Relaxed structures from a DFT study of Cr on Ga's site at the As core of the 30° Shockley partial in GaAs (F-43m)

They can include metastable forms and reference structures, such as a clean host or a free molecule. Learned potentials proposed many of the starting structures, and made any amorphous part.

The defect in the dipole's cell (As288CrGa287, charge -2, net moment 3 μB), relaxed in r2SCAN:
576
Lattice="21.4436 -19.6645 0.9696 20.3312 19.6645 -0.8532 0 0 16.0337" pbc="T T T"
As 12.492 9.403 -0.358
Ga 28.728 10.235 -0.286
As 17.197 6.132 -0.186
As 24.154 6.124 -0.152
Ga 19.515 6.938 -0.152
Ga 26.46 6.942 -0.204
As 19.487 9.39 -0.163
As 26.43 9.391 -0.208
Ga 14.826 10.213 -0.232
Ga 21.802 10.201 -0.156
As 14.851 12.674 -0.204
Ga 17.259 3.679 -0.123
Ga 24.219 3.673 -0.099
As 21.798 12.649 -0.119
Ga 17.183 13.486 -0.129
Ga 24.108 13.461 -0.146
As 24.115 15.9 -0.072
As 17.243 15.941 -0.042
Ga 19.575 16.774 -0.013
As 12.985 -0.452 0.068
Ga 26.858 -2.858 0.237
Ga 12.982 -2.91 0.254
As 29.293 -6.937 0.405
As 31.639 -3.584 0.396
Ga 10.731 -6.291 0.457
Ga 31.621 -6.066 0.497
As 10.752 -3.885 0.452
As 8.394 -7.001 0.597
Ga 6.083 -2.964 0.677
Ga 33.996 -2.805 0.864
As 6.192 -0.556 0.913
Ga 3.978 0.382 1.004
As 41.196 -0.428 1.113
Ga 38.918 0.412 1.168
As 4.266 2.841 1.245
As 34.158 -0.363 1.283
Ga 6.657 3.601 1.4
As 6.659 6.094 1.413
Ga 34.49 3.749 1.51
As 34.529 6.19 1.539
As 9.563 -0.538 1.601
Ga 8.99 6.924 1.569
Ga 11.328 10.256 1.619
As 11.431 2.816 1.7
As 32.19 2.997 1.677
As 13.695 6.135 1.722
Ga 29.91 7.002 1.672
As 29.895 9.439 1.693
Ga 13.738 3.674 1.793
As 27.624 6.137 1.791
Ga 16.018 6.947 1.804
As 16.003 9.404 1.786
As 22.967 9.393 1.844
Ga 18.326 10.214 1.84
Ga 25.278 10.214 1.806
As 25.274 12.662 1.838
As 18.437 2.859 1.905
As 25.382 2.857 1.91
Ga 20.746 3.673 1.917
Ga 27.679 3.682 1.851
As 20.684 6.126 1.861
Ga 22.995 6.941 1.853
As 18.338 12.669 1.878
Ga 20.659 13.487 1.897
As 23.219 -0.42 2.047
As 30.039 -0.407 1.955
Ga 11.761 0.378 1.989
Ga 25.518 0.404 2.009
As 20.703 15.94 1.981
Ga 23.021 16.775 1.968
As 16.296 -0.414 2.08
Ga 18.584 0.408 2.052
As 18.73 -16.789 2.217
Ga 21.049 -15.964 2.192
As 21.043 -3.687 2.186
Ga 16.407 -2.868 2.197
Ga 23.354 -2.872 2.191
As 21.112 -13.506 2.262
Ga 16.502 -12.668 2.315
Ga 23.438 -12.694 2.281
As 16.505 -10.219 2.333
As 23.455 -10.234 2.298
Ga 18.815 -9.406 2.292
Ga 25.781 -9.42 2.346
As 18.791 -6.954 2.27
As 25.768 -6.961 2.311
Ga 14.159 -6.153 2.333
Ga 21.102 -6.14 2.257
As 14.118 -3.703 2.274
As 28.049 -3.679 2.285
Ga 9.539 -2.913 2.347
Ga 30.37 -2.82 2.322
Ga 28.093 -6.136 2.381
Ga 32.166 0.657 2.378
As 30.451 -10.259 2.488
Ga 11.882 -9.44 2.456
As 11.87 -7.005 2.473
As 32.791 -6.931 2.537
Ga 7.247 -6.163 2.621
As 7.245 -3.726 2.666
Ga 35.133 -6.148 2.759
As 35.186 -3.69 2.846
Cr 7.546 0.378 2.79
Ga 37.543 -2.889 2.943
As 2.813 -0.428 2.991
Ga 0.542 0.414 3.036
As 37.781 -0.436 3.157
Ga 35.502 0.367 3.251
As 7.885 2.784 3.423
As 35.617 2.856 3.464
Ga 10.183 3.636 3.635
As 10.193 6.113 3.6
Ga 33.382 6.997 3.562
Ga 31.084 3.852 3.691
As 31.053 6.266 3.68
Ga 12.508 6.955 3.701
As 12.505 9.426 3.651
Ga 28.74 10.239 3.718
As 14.933 2.86 3.839
As 28.842 2.864 3.843
As 17.194 6.129 3.825
Ga 26.467 6.955 3.801
As 19.493 9.396 3.845
As 26.436 9.404 3.799
Ga 14.833 10.232 3.778
As 14.85 12.693 3.809
As 21.918 2.854 3.932
Ga 17.251 3.673 3.889
Ga 24.219 3.673 3.909
As 24.162 6.127 3.855
Ga 19.513 6.941 3.858
Ga 21.81 10.215 3.852
As 21.819 12.669 3.887
Ga 17.182 13.494 3.885
Ga 24.134 13.498 3.858
As 24.179 15.95 3.935
Ga 15.071 0.41 4.044
Ga 22.055 0.402 4.04
Ga 28.911 0.383 3.98
As 17.233 15.949 3.98
Ga 19.564 16.778 4.002
As 12.772 -0.432 4.093
As 19.762 -0.416 4.058
As 26.627 -0.421 4.056
As 22.192 -16.788 4.187
Ga 17.58 -15.965 4.238
Ga 24.538 -15.978 4.208
As 17.573 -3.687 4.205
As 24.53 -3.693 4.22
Ga 19.873 -2.868 4.178
As 17.644 -13.505 4.303
As 24.597 -13.513 4.283
Ga 19.957 -12.687 4.273
As 19.97 -10.229 4.295
Ga 15.35 -9.405 4.347
Ga 22.288 -9.416 4.297
As 15.326 -6.958 4.329
As 22.268 -6.959 4.272
Ga 17.629 -6.138 4.273
Ga 24.588 -6.148 4.299
Ga 12.929 -2.88 4.26
Ga 26.847 -2.866 4.254
Ga 26.934 -12.701 4.356
As 13.05 -10.233 4.435
As 26.956 -10.232 4.363
As 29.298 -6.934 4.412
As 10.629 -3.662 4.422
As 31.656 -3.582 4.401
Ga 29.288 -9.41 4.467
Ga 10.679 -6.125 4.451
Ga 31.628 -6.065 4.503
As 8.391 -6.983 4.601
Ga 6.148 -2.817 4.718
As 6.282 -0.357 4.819
Ga 34.037 -2.843 4.857
Ga 32.251 0.652 4.861
Ga 4.01 0.414 4.999
As 41.151 -0.422 5.143
Ga 38.866 0.413 5.211
As 4.262 2.877 5.237
As 34.371 -0.43 5.28
Ga 6.638 3.692 5.315
As 6.651 6.153 5.406
Ga 34.512 3.754 5.487
As 34.539 6.194 5.543
As 32.228 2.977 5.639
Ga 8.997 6.933 5.569
Ga 11.33 10.261 5.629
As 11.411 2.82 5.701
As 13.689 6.127 5.734
Ga 29.906 7.015 5.71
As 29.892 9.45 5.712
Ga 13.729 3.661 5.815
Ga 27.671 3.688 5.829
As 27.62 6.143 5.799
Ga 16.013 6.943 5.814
As 16.003 9.402 5.792
Ga 18.328 10.213 5.847
Ga 25.274 10.211 5.814
As 25.265 12.658 5.849
As 30.24 -0.35 5.949
As 18.436 2.858 5.913
As 25.376 2.857 5.919
Ga 20.745 3.671 5.925
As 20.684 6.125 5.868
Ga 22.995 6.94 5.859
As 22.965 9.392 5.852
As 18.345 12.668 5.882
Ga 20.666 13.49 5.901
As 16.285 -0.415 6.046
Ga 18.577 0.406 6.035
Ga 25.481 0.403 6.046
As 20.716 15.944 5.982
Ga 23.035 16.783 5.959
As 23.193 -0.423 6.071
Ga 11.577 0.385 6.089
As 18.718 -16.788 6.228
Ga 21.041 -15.962 6.2
As 21.038 -3.688 6.199
Ga 16.393 -2.866 6.192
Ga 23.348 -2.874 6.202
As 21.11 -13.504 6.27
Ga 16.509 -12.664 6.32
Ga 23.436 -12.689 6.284
As 16.507 -10.215 6.343
As 23.456 -10.228 6.305
Ga 18.816 -9.405 6.302
As 18.789 -6.952 6.281
As 25.777 -6.952 6.319
Ga 14.153 -6.145 6.33
Ga 21.1 -6.141 6.268
As 14.101 -3.696 6.261
As 28.074 -3.659 6.29
Ga 30.399 -2.783 6.32
Ga 11.876 -9.42 6.436
Ga 25.784 -9.414 6.354
As 11.856 -6.98 6.423
Ga 28.105 -6.122 6.388
As 30.455 -10.252 6.499
As 32.79 -6.927 6.549
Ga 9.527 -2.946 6.527
Ga 7.232 -6.17 6.623
As 7.229 -3.734 6.689
Ga 35.129 -6.143 6.78
As 35.172 -3.685 6.883
Ga 7.344 0.408 6.91
Ga 37.524 -2.876 6.964
As 9.542 -0.579 6.98
As 2.826 -0.418 6.972
Ga 0.557 0.42 7.028
As 37.7 -0.416 7.21
Ga 35.408 0.445 7.338
As 7.765 2.833 7.341
As 35.6 2.903 7.484
Ga 10.151 3.578 7.635
As 10.16 6.072 7.61
Ga 33.376 6.999 7.564
Ga 31.087 3.731 7.676
As 31.073 6.182 7.675
Ga 12.487 6.93 7.708
As 12.495 9.408 7.659
Ga 28.726 10.247 7.724
As 14.944 2.849 7.849
As 28.814 2.887 7.84
As 17.197 6.132 7.833
Ga 26.46 6.945 7.811
As 26.431 9.395 7.807
Ga 14.828 10.216 7.785
As 14.854 12.677 7.814
Ga 28.997 0.442 7.912
As 21.914 2.851 7.943
Ga 17.252 3.676 7.897
Ga 24.217 3.673 7.918
As 24.154 6.125 7.865
Ga 19.515 6.942 7.866
As 19.492 9.397 7.855
Ga 21.809 10.213 7.861
As 21.813 12.667 7.898
Ga 17.186 13.488 7.888
Ga 24.125 13.493 7.868
As 24.157 15.944 7.944
As 26.698 -0.41 8.031
Ga 15.145 0.397 8.048
As 17.247 15.943 7.976
Ga 19.579 16.777 8.005
As 12.881 -0.431 8.081
As 19.723 -0.417 8.069
Ga 22.022 0.398 8.056
As 22.195 -16.783 8.19
Ga 24.535 -15.958 8.203
As 17.554 -3.684 8.21
As 24.54 -3.687 8.225
Ga 19.858 -2.869 8.186
Ga 17.582 -15.959 8.253
As 17.643 -13.501 8.313
As 24.594 -13.499 8.291
Ga 19.958 -12.685 8.282
As 19.973 -10.228 8.303
Ga 22.291 -9.414 8.306
As 15.311 -6.955 8.335
As 22.274 -6.958 8.279
Ga 17.617 -6.136 8.28
Ga 24.594 -6.143 8.306
Ga 12.943 -2.884 8.269
Ga 26.859 -2.858 8.254
Ga 26.931 -12.691 8.367
As 13.032 -10.218 8.435
As 26.954 -10.226 8.376
Ga 15.34 -9.405 8.354
As 29.295 -6.933 8.423
As 31.641 -3.582 8.414
Ga 29.287 -9.408 8.476
Ga 10.724 -6.241 8.47
Ga 31.622 -6.064 8.515
As 10.707 -3.835 8.461
As 8.393 -6.986 8.602
Ga 6.128 -2.865 8.735
Ga 33.997 -2.804 8.881
As 6.205 -0.404 8.929
Ga 3.949 0.42 9.007
As 41.195 -0.425 9.141
Ga 38.917 0.413 9.193
As 4.227 2.876 9.245
As 34.159 -0.362 9.301
Ga 6.596 3.666 9.33
As 6.643 6.134 9.414
Ga 34.491 3.75 9.525
As 34.529 6.192 9.551
Ga 8.988 6.922 9.579
Ga 11.327 10.253 9.637
As 11.415 2.796 9.705
As 32.19 2.998 9.693
As 13.686 6.124 9.739
Ga 29.911 7.001 9.684
As 29.895 9.437 9.7
Ga 13.726 3.661 9.811
As 27.624 6.136 9.806
Ga 16.011 6.941 9.821
As 16 9.4 9.802
Ga 25.273 10.207 9.821
As 9.497 -0.603 9.923
As 18.433 2.855 9.922
As 25.383 2.856 9.925
Ga 20.742 3.669 9.934
Ga 27.679 3.681 9.866
As 20.681 6.122 9.878
Ga 22.992 6.938 9.87
As 22.963 9.389 9.861
Ga 18.325 10.213 9.856
As 18.34 12.669 9.894
As 25.266 12.654 9.854
Ga 20.662 13.489 9.912
As 30.04 -0.406 9.971
Ga 25.518 0.403 10.023
As 20.711 15.943 9.998
Ga 23.032 16.777 9.978
As 16.267 -0.416 10.095
As 23.219 -0.422 10.058
Ga 11.685 0.361 10.068
Ga 18.562 0.404 10.066
As 18.73 -16.788 10.234
Ga 21.047 -15.961 10.207
As 21.042 -3.689 10.199
Ga 16.393 -2.868 10.213
Ga 23.353 -2.874 10.206
As 21.111 -13.504 10.28
Ga 16.503 -12.668 10.33
Ga 23.435 -12.689 10.297
As 16.505 -10.219 10.346
As 23.454 -10.23 10.317
Ga 18.815 -9.407 10.308
As 18.79 -6.954 10.283
As 25.768 -6.958 10.331
Ga 14.152 -6.146 10.347
Ga 21.102 -6.142 10.273
As 14.1 -3.696 10.282
As 28.05 -3.678 10.303
Ga 30.37 -2.819 10.339
Ga 25.779 -9.416 10.367
Ga 28.093 -6.135 10.4
Ga 9.543 -2.953 10.448
Ga 32.166 0.658 10.395
As 30.451 -10.261 10.507
Ga 11.879 -9.432 10.467
As 11.861 -6.995 10.481
As 32.791 -6.933 10.555
Ga 7.238 -6.19 10.629
As 7.249 -3.756 10.688
Ga 35.133 -6.149 10.776
As 35.186 -3.691 10.863
Ga 7.52 0.389 10.918
Ga 37.542 -2.89 10.959
As 2.829 -0.424 11.008
Ga 0.55 0.415 11.063
As 37.778 -0.436 11.178
Ga 35.5 0.368 11.27
As 7.784 2.827 11.342
As 35.617 2.857 11.481
Ga 10.16 3.576 11.633
As 10.163 6.069 11.618
Ga 33.381 6.996 11.575
Ga 31.084 3.852 11.707
As 31.051 6.266 11.695
Ga 12.488 6.926 11.717
As 12.493 9.405 11.668
Ga 28.742 10.218 11.728
As 17.189 6.123 11.841
Ga 26.466 6.949 11.816
As 26.434 9.396 11.813
Ga 14.824 10.219 11.794
As 14.845 12.683 11.825
As 14.927 2.847 11.855
As 21.918 2.852 11.947
As 28.841 2.864 11.859
Ga 17.246 3.667 11.906
Ga 24.219 3.67 11.924
As 24.161 6.123 11.87
Ga 19.509 6.937 11.875
As 19.489 9.392 11.862
Ga 21.806 10.209 11.869
As 21.815 12.663 11.905
Ga 17.177 13.488 11.901
Ga 24.13 13.485 11.877
Ga 28.91 0.383 11.995
As 17.231 15.944 11.995
As 24.171 15.938 11.954
Ga 19.562 16.775 12.017
As 19.766 -0.419 12.062
As 26.626 -0.421 12.071
Ga 15.068 0.397 12.082
Ga 22.058 0.4 12.05
As 22.188 -16.786 12.205
Ga 24.526 -15.966 12.226
As 17.573 -3.691 12.215
As 24.53 -3.694 12.236
Ga 19.873 -2.871 12.191
As 12.764 -0.443 12.154
Ga 17.582 -15.964 12.257
As 17.644 -13.505 12.32
As 24.592 -13.506 12.305
Ga 19.957 -12.687 12.292
As 19.969 -10.23 12.312
Ga 22.288 -9.417 12.317
As 15.326 -6.961 12.339
As 22.268 -6.961 12.289
Ga 17.629 -6.141 12.287
Ga 24.588 -6.149 12.319
Ga 12.938 -2.89 12.29
Ga 26.846 -2.866 12.27
Ga 26.93 -12.702 12.379
As 13.049 -10.235 12.444
As 26.955 -10.234 12.385
Ga 15.35 -9.407 12.36
As 29.297 -6.936 12.43
As 31.655 -3.583 12.418
Ga 29.288 -9.413 12.485
Ga 10.688 -6.165 12.489
Ga 31.627 -6.067 12.52
As 10.652 -3.712 12.487
As 8.394 -7.009 12.606
Ga 6.159 -2.908 12.737
Ga 34.035 -2.844 12.874
As 6.334 -0.449 12.898
Ga 32.248 0.653 12.878
Ga 4.044 0.401 13.003
As 41.154 -0.425 13.162
Ga 38.868 0.413 13.23
As 34.368 -0.43 13.297
As 4.249 2.862 13.252
Ga 6.61 3.654 13.35
As 6.65 6.123 13.422
Ga 34.511 3.755 13.503
As 34.537 6.194 13.558
Ga 8.991 6.917 13.59
Ga 11.326 10.252 13.645
As 11.387 2.784 13.727
As 32.227 2.978 13.656
Ga 29.905 7.01 13.728
As 29.892 9.443 13.73
Ga 13.719 3.643 13.825
Ga 27.67 3.686 13.845
As 13.677 6.111 13.751
As 27.619 6.14 13.816
Ga 16.005 6.933 13.829
As 15.996 9.393 13.808
Ga 25.271 10.197 13.83
As 18.441 2.856 13.927
As 25.376 2.856 13.935
Ga 20.748 3.67 13.941
As 20.683 6.122 13.884
Ga 22.994 6.934 13.874
As 22.961 9.384 13.868
Ga 18.322 10.206 13.863
As 25.259 12.64 13.867
As 18.339 12.662 13.898
Ga 20.66 13.483 13.918
As 30.237 -0.35 13.965
Ga 18.604 0.406 14.045
As 20.708 15.938 13.997
Ga 23.027 16.773 13.977
As 16.323 -0.423 14.054
As 23.194 -0.423 14.085
Ga 25.481 0.403 14.061
As 18.721 -16.788 14.248
Ga 21.045 -15.964 14.224
As 21.039 -3.689 14.213
Ga 16.412 -2.875 14.211
Ga 23.349 -2.874 14.218
Ga 11.637 0.364 14.199
As 21.11 -13.506 14.291
Ga 16.508 -12.665 14.337
Ga 23.437 -12.693 14.312
As 23.457 -10.232 14.327
Ga 18.815 -9.406 14.319
As 18.789 -6.954 14.296
As 25.777 -6.957 14.339
Ga 14.164 -6.161 14.348
Ga 21.1 -6.142 14.285
As 14.124 -3.713 14.277
As 28.072 -3.66 14.306
Ga 30.397 -2.783 14.337
As 16.506 -10.217 14.358
Ga 25.785 -9.421 14.379
As 11.872 -7.012 14.448
Ga 28.103 -6.123 14.405
As 30.451 -10.265 14.515
Ga 11.882 -9.446 14.456
As 32.787 -6.934 14.565
Ga 7.239 -6.232 14.634
Ga 9.54 -3.037 14.585
As 7.237 -3.808 14.704
Ga 35.127 -6.148 14.796
As 35.17 -3.688 14.898
Ga 37.522 -2.878 14.979
As 2.852 -0.429 14.983
Ga 0.576 0.413 15.04
Ga 7.333 0.366 15.009
As 9.544 -0.643 15.133
As 37.696 -0.418 15.224
Ga 35.405 0.446 15.354
As 7.763 2.8 15.373
As 35.599 2.904 15.501
As 10.155 6.064 15.631
Ga 33.377 6.991 15.584
Ga 10.153 3.57 15.668
Ga 31.085 3.731 15.694
As 31.072 6.182 15.695
Ga 12.484 6.925 15.727
Ga 28.995 0.442 15.93
As 14.951 2.854 15.862
As 28.813 2.886 15.857
As 26.696 -0.41 16.049
As 21.916 2.852 15.959
As 19.737 -0.417 16.086
Ga 15.223 0.412 16.054
Ga 22.032 0.399 16.073
As 22.205 -16.79 16.213
Ga 24.552 -15.983 16.248
As 17.566 -3.688 16.23
As 24.539 -3.687 16.242
Ga 19.867 -2.869 16.204
Ga 17.581 -15.959 16.271
As 17.642 -13.501 16.33
As 24.601 -13.52 16.314
Ga 19.956 -12.686 16.301
As 19.972 -10.228 16.32
Ga 22.29 -9.414 16.325
As 22.273 -6.957 16.296
Ga 17.623 -6.14 16.299
Ga 24.593 -6.143 16.323
Ga 26.942 -12.724 16.399
As 26.958 -10.249 16.396
Ga 15.342 -9.412 16.372
As 15.319 -6.963 16.355
As 13.035 -10.229 16.458
Ga 29.286 -9.414 16.492
